Relaxed surfaces of GeTe (R-3m)

Miller indices refer to the conventional cell with roughly a = 4.0 Å, c = 23.9 Å. A slab's termination, or an adsorbate's site, needn't be the most stable one. Unless it was free, the lattice is the bulk crystal's, which may come from another functional.

A (0001) slab (4 Ge and 4 Te atoms), relaxed in r2SCAN+rVV10:
8
Lattice="4.0157 0 0 -2.0079 3.4777 0 0 0 27.1953" pbc="T T F"
Te 0 0 7.127
Ge 0 2.318 8.601
Ge 2.008 1.159 10.437
Te 0 0 11.914
Te 0 2.318 15.281
Ge 2.008 1.159 16.759
Ge 0 0 18.594
Te 0 2.318 20.068
